Relaxed structures from a DFT study of a stack of amorphous La2O3 on amorphous SiO2

They can include metastable forms and reference structures, such as a clean host or a free molecule. Learned potentials proposed many of the starting structures, and made any amorphous part.

A periodic cell (La36O124Si35), relaxed in r2SCAN:
195
Lattice="11 0 0 0 11 0 0 0 26.0342" pbc="T T T"
Si 1.352 3.891 0.064
La 4.893 10.442 0.065
O 5.713 8.089 0.262
O 0.93 8.196 0.337
La 1.329 0.861 0.472
O 7.4 10.829 0.57
O 9.963 0.431 0.806
La 8.703 2.984 0.761
O 2.721 3.347 0.824
O 0.106 3.293 0.909
La 10.313 6.441 0.891
O 3.006 10.438 1.09
La 2.799 7.027 1.378
O 6.09 3.265 1.528
O 8.768 4.979 2.171
O 5.377 10.553 2.435
La 7.244 8.978 2.461
O 0.892 6.092 2.579
O 9.516 8.298 2.567
O 8.592 2.037 2.837
La 6.454 5.313 2.785
O 1.288 0.922 2.926
O 4.095 5.725 2.917
La 10.045 0.035 3.28
La 2.713 3.815 3.313
La 6.343 1.532 3.422
O 2.705 8.284 3.388
La 3.129 10.609 3.483
O 6.393 7.484 4.023
O 4.048 2.186 4.083
La 9.633 3.903 4.197
La 0.2 7.571 4.21
O 7.907 10.27 4.353
O 6.954 4.033 4.544
O 0.991 3.646 4.864
O 0.323 9.843 4.913
O 10.104 1.649 5.028
La 4.011 7.14 4.956
O 3.578 4.911 5.592
O 10.007 5.784 5.619
O 6.294 1.403 5.764
La 1.228 1.49 5.779
O 3.005 10.675 5.972
O 1.811 7.344 6.089
La 7.415 8.532 6.07
La 5.325 3.47 6.19
La 8.451 0.995 6.462
La 1.438 5.106 6.758
O 5.259 8.172 6.849
La 1.307 9.42 7.068
O 8.729 3.09 7.573
O 7.377 10.292 7.644
O 10.589 0.175 7.727
O 1.503 2.766 7.718
La 4.857 10.558 7.676
La 8.805 5.598 7.764
O 8.884 7.92 7.787
O 6.268 4.947 8.052
O 5.009 2.015 8.3
O 10.914 5.218 8.6
O 2.79 9.968 8.664
O 2.905 5.389 8.844
La 4.839 6.788 9.028
La 10.564 2.78 9.178
La 9.305 9.81 9.165
La 7.011 2.957 9.268
La 3.16 2.936 9.391
O 5.176 9.128 9.784
O 8.858 1.349 10.045
O 8.572 4.525 10.13
La 1.17 6.07 10.437
O 0.142 8.568 10.509
O 1.136 3.666 10.737
O 2.623 1.223 10.939
La 2.845 9.815 10.883
O 6.137 6.571 11.1
O 3.196 7.278 11.111
O 8.504 9.815 11.421
O 4.16 3.818 11.533
O 6.519 2.423 11.583
La 6.368 8.854 11.67
La 8.039 5.349 12.124
La 8.504 1.136 12.243
Si 5.378 3.191 12.425
O 4.845 10.554 12.417
La 1.983 2.592 12.592
O 10.652 6.249 12.641
La 10.293 8.749 12.652
La 4.247 6.11 12.776
O 10.999 1.442 13.008
O 1.568 9.696 13.079
O 8.842 3.363 13.247
O 5.997 4.459 13.207
O 1.949 5.071 13.192
O 4.608 2.095 13.401
O 8.185 7.603 13.356
Si 4.749 0.486 13.705
Si 0.571 5.627 13.826
O 5.676 7.718 13.883
O 9.504 10.676 14.039
Si 10.6 0.777 14.446
O 3.356 0.201 14.494
Si 2.066 10.202 14.515
O 6.123 0.334 14.599
Si 7.129 7.745 14.588
Si 9.464 3.489 14.721
O 10.767 4.484 14.675
O 0.948 6.843 14.902
O 0.889 0.109 15.214
O 9.955 2.041 15.3
O 3.525 6.354 15.414
O 2.52 8.899 15.386
O 7.356 9.135 15.407
O 8.296 4.096 15.693
O 7.417 6.577 15.685
Si 2.227 7.361 15.744
Si 6.713 10.521 15.888
O 5.65 4.749 16.182
Si 7.248 5.132 16.36
Si 4.24 5.411 16.59
O 7.818 0.398 16.687
O 3.115 4.298 16.947
O 5.457 10.258 16.878
O 2.083 7.311 17.36
O 0.971 2.889 17.732
O 4.484 6.402 17.849
Si 8.287 1.154 18.03
O 7.605 5.168 17.957
O 9.896 1.332 18.127
O 7.569 2.599 18.166
Si 2.381 3.54 18.175
Si 3.337 7.424 18.4
Si 5.186 9.886 18.42
O 3.915 8.909 18.499
O 3.407 2.385 18.639
Si 10.757 2.552 18.758
O 9.763 3.832 18.914
Si 8.141 3.946 18.876
O 6.524 9.169 19.038
O 4.83 0.23 19.251
O 7.849 0.364 19.361
O 1.964 4.554 19.379
Si 3.763 1.306 19.786
O 2.88 6.947 19.848
Si 7.594 9.924 20.006
O 0.377 2.18 20.219
O 9.038 9.216 20.238
O 2.427 0.53 20.266
O 7.609 4.062 20.399
Si 2.514 5.537 20.537
O 4.402 2.157 21.014
Si 1.102 1.007 21.084
O 3.847 4.815 21.087
O 0.323 8.21 21.209
O 0.038 10.807 21.17
Si 10.249 9.413 21.324
O 6.81 10.124 21.398
O 1.49 5.936 21.738
Si 4.394 3.526 21.872
Si 7.45 3.814 21.981
O 2.854 8.101 22.25
Si 1.331 7.487 22.257
O 5.876 3.855 22.381
O 1.637 1.538 22.519
O 8.018 2.361 22.462
O 8.15 5.003 22.802
O 9.538 9.409 22.764
Si 6.294 10.091 22.895
O 4.741 9.694 23.106
O 3.491 3.329 23.204
Si 3.864 8.368 23.464
O 6.375 0.557 23.573
Si 2.45 2.178 23.774
O 4.903 7.19 23.818
O 0.814 7.767 23.76
O 7.16 9.031 23.752
Si 7.565 1.65 23.863
O 8.98 7.125 24.023
Si 8.743 8.702 23.952
Si 8.308 5.662 24.27
O 8.802 0.841 24.549
O 1.346 2.966 24.686
O 0.957 10.341 24.74
O 3.366 1.315 24.789
O 3.034 8.663 24.84
O 7.001 2.714 24.904
O 6.86 5.932 24.993
Si 1.327 8.826 24.952
O 9.222 4.88 25.296
Si 5.524 6.82 25.302
O 9.177 9.304 25.386
La 4.869 3.491 25.696
O 1.364 5.467 25.91
Si 8.834 10.834 25.872
O 4.537 5.769 26.023

A periodic cell (La36O124Si35), relaxed in HSE06:
195
Lattice="11 0 0 0 11 0 0 0 26.0342" pbc="T T T"
Si 1.348 3.878 0.067
La 4.891 10.428 0.106
O 5.678 8.098 0.266
O 0.966 8.17 0.329
La 1.323 0.868 0.474
O 7.401 10.801 0.603
O 9.965 0.403 0.843
La 8.701 3.002 0.779
O 0.095 3.249 0.869
O 2.707 3.343 0.85
La 10.316 6.449 0.907
O 3.003 10.476 1.11
La 2.8 6.991 1.389
O 6.097 3.284 1.552
O 8.789 4.95 2.201
O 9.487 8.213 2.541
La 7.25 8.983 2.5
O 5.37 10.568 2.46
O 0.904 6.115 2.585
La 6.473 5.319 2.807
O 1.293 0.936 2.942
O 8.592 2.044 2.854
O 4.104 5.694 2.927
La 10.061 0.06 3.3
La 2.723 3.813 3.34
La 6.34 1.538 3.415
O 2.767 8.275 3.374
La 3.1 10.584 3.48
O 6.373 7.487 4.034
O 4.093 2.241 4.113
La 9.599 3.884 4.227
La 0.163 7.549 4.203
O 7.937 10.228 4.365
O 6.974 4.097 4.573
O 0.378 9.808 4.829
O 0.983 3.647 4.873
La 3.994 7.107 4.948
O 10.104 1.634 5.054
O 3.554 4.896 5.607
O 10.001 5.774 5.632
O 6.367 1.452 5.727
La 1.227 1.521 5.786
O 2.992 10.734 5.985
O 1.781 7.325 6.058
La 7.336 8.541 6.09
La 5.326 3.465 6.167
La 8.461 0.971 6.497
La 1.412 5.114 6.757
O 5.189 8.177 6.859
La 1.326 9.421 7.011
O 8.711 3.077 7.579
O 7.313 10.294 7.64
O 1.433 2.763 7.742
La 8.775 5.579 7.743
La 4.816 10.55 7.708
O 10.541 10.965 7.661
O 8.727 7.867 7.808
O 6.254 4.934 8.064
O 4.975 2.025 8.271
O 10.89 5.248 8.602
O 2.768 9.922 8.671
O 2.892 5.411 8.836
La 4.821 6.787 9.038
La 9.266 9.733 9.149
La 6.987 2.948 9.242
La 10.524 2.88 9.233
La 3.132 2.956 9.366
O 5.147 9.146 9.813
O 8.872 1.355 10.015
O 8.566 4.492 10.127
La 1.161 6.108 10.43
O 0.024 8.474 10.488
O 1.143 3.697 10.736
O 2.64 1.236 10.907
La 2.895 9.84 10.88
O 6.126 6.574 11.093
O 3.189 7.274 11.117
O 8.467 9.815 11.407
O 4.156 3.807 11.508
O 6.508 2.402 11.55
La 6.366 8.842 11.679
La 8.017 5.339 12.103
La 8.516 1.144 12.192
Si 5.373 3.173 12.393
O 4.862 10.541 12.434
La 1.994 2.601 12.563
O 10.683 6.257 12.641
La 10.263 8.736 12.627
La 4.245 6.095 12.763
O 0.013 1.478 12.988
O 1.543 9.693 13.036
O 8.825 3.37 13.227
O 5.994 4.445 13.162
O 1.963 5.054 13.215
O 4.603 2.089 13.379
O 8.185 7.579 13.35
Si 4.735 0.486 13.709
Si 0.582 5.619 13.83
O 5.687 7.683 13.87
O 9.503 10.699 13.966
Si 10.593 0.791 14.405
O 3.317 0.206 14.451
Si 2.036 10.194 14.473
O 6.075 0.345 14.641
Si 7.132 7.735 14.582
Si 9.453 3.491 14.698
O 10.756 4.48 14.655
O 0.952 6.818 14.923
O 0.861 0.093 15.178
O 9.938 2.04 15.267
O 2.502 8.893 15.338
O 3.532 6.361 15.418
O 7.346 9.149 15.364
O 8.294 4.11 15.673
O 7.429 6.595 15.705
Si 2.231 7.364 15.739
Si 6.706 10.518 15.895
O 5.663 4.773 16.188
Si 7.262 5.143 16.367
Si 4.249 5.426 16.596
O 7.821 0.398 16.677
O 5.483 10.223 16.91
O 3.135 4.31 16.962
O 2.098 7.345 17.355
O 0.996 2.883 17.735
O 4.489 6.422 17.847
Si 8.306 1.151 18.016
O 7.63 5.159 17.959
O 9.913 1.333 18.11
O 7.595 2.595 18.173
Si 2.401 3.537 18.179
Si 3.342 7.435 18.404
O 3.925 8.913 18.535
Si 5.202 9.877 18.453
O 3.427 2.378 18.626
Si 10.777 2.544 18.753
O 9.791 3.826 18.903
Si 8.171 3.94 18.88
O 6.53 9.16 19.084
O 4.847 0.233 19.259
O 7.873 0.348 19.336
O 1.982 4.536 19.392
Si 3.783 1.313 19.783
O 2.873 6.937 19.838
Si 7.617 9.929 20.016
O 0.385 2.167 20.215
O 9.059 9.222 20.246
O 2.448 0.545 20.27
O 7.667 4.054 20.41
Si 2.518 5.535 20.541
O 4.418 2.176 20.999
Si 1.123 1.011 21.089
O 3.849 4.825 21.104
O 0.334 8.211 21.212
O 0.069 10.804 21.18
Si 10.269 9.418 21.329
O 6.854 10.175 21.409
O 1.497 5.943 21.739
Si 4.415 3.535 21.869
Si 7.477 3.823 21.991
O 2.867 8.109 22.237
Si 1.348 7.494 22.254
O 5.899 3.873 22.352
O 1.659 1.545 22.521
O 8.026 2.375 22.505
O 8.164 5.013 22.819
O 9.558 9.422 22.767
Si 6.315 10.103 22.894
O 4.763 9.7 23.071
O 3.535 3.314 23.209
Si 3.875 8.39 23.448
O 6.392 0.554 23.599
O 7.175 9.029 23.734
Si 2.476 2.181 23.777
O 4.896 7.206 23.817
O 0.843 7.78 23.757
Si 7.558 1.664 23.899
Si 8.756 8.713 23.947
O 9.001 7.139 24.018
Si 8.309 5.689 24.28
O 8.793 0.877 24.611
O 1.377 2.981 24.678
O 3.373 1.323 24.807
O 3.051 8.705 24.82
O 0.956 10.34 24.775
O 6.972 2.72 24.934
O 6.865 5.982 24.988
Si 1.348 8.829 24.957
O 9.196 4.912 25.329
Si 5.512 6.835 25.298
O 9.176 9.319 25.378
La 4.854 3.49 25.742
O 1.351 5.452 25.94
Si 8.83 10.832 25.903
O 4.539 5.767 26.008
